La2AgAs2S (C2/m)

This crystal was derived from La2AgP2O (C2/m; itself a constructed crystal) by replacing P by As, then replacing O by S.

How was it computed?
The geometry is from HSE06 (VASP, 520 eV cutoff) under symmetry constraints. Values from r2SCAN (VASP) and the machine-learned potential SevenNet-0 follow a separate relaxation.

Computing times, on virtual CPUs of a shared Intel Xeon server
Method | k-points | One run
HSE06 (VASP) | 3×3×3 | 13 min on 16 CPUs
r2SCAN (VASP) | 6×6×6 | 22 min on 16 CPUs
r2SCAN0 (VASP) | 3×3×3 | 12 min on 16 CPUs
SevenNet-0 | n/a | under 1 s on 1 CPU
One run is the wall time to compute the 12-atom cell from scratch, at fixed geometry with those k-points, plus any analysis of its bands, orbitals and charges, which differs between methods. Semilocal runs correct the energies, forces and stresses of HSE06 (VASP) for a coarse k-mesh, and a single run's time leaves them out.

The formation energy's elemental references include the S8 molecule. The HSE06 k-mesh is coarse, which can put its gap about 0.1 eV off.

What does the calculation predict?
Method | Band gap (eV) | Formation energy (eV/atom) | Volume per atom (Å³) | Bulk modulus (GPa)
HSE06 | 0.94 | −1.422 | 25.21 | n/a
r2SCAN | 0.67 | −1.454 | 25.42 | n/a
SevenNet-0 | n/a | −1.245 | 25.83 | 58

In HSE06 the gap is nearly direct; the conduction edge is mainly La d. r2SCAN0 typically makes a semiconductor's gap 0.7 eV too wide. The hybrid r2SCAN0 in the program VASP disagrees on the band gap, giving 1.67 eV. Local-orbital PBEsol+D3(BJ) in the program SIESTA disagrees on the band gap, giving 0.42 eV.

What is known of its stability?
At 0 K, SevenNet-0 finds no imaginary vibration in a supercell of 24 atoms.

Where are the atoms?
The crystal is monoclinic (C2/m). Its primitive cell in POSCAR format:
La2AgAs2S
1.0
0 -4.6603 0
5.3712 2.3301 6.2019
-5.4598 2.3301 5.7815
S As Ag La
2 4 2 4
Direct
0.7141 0.0717 0.3566
0.2859 0.9283 0.6434
0.8407 0.7196 0.9618
0.1593 0.2804 0.0382
0.5485 0.6468 0.4501
0.4515 0.3532 0.5499
0.6094 0.3355 0.8834
0.3906 0.6645 0.1166
0.8981 0.0727 0.7235
0.1019 0.9273 0.2765
0.8392 0.4066 0.2719
0.1608 0.5934 0.7281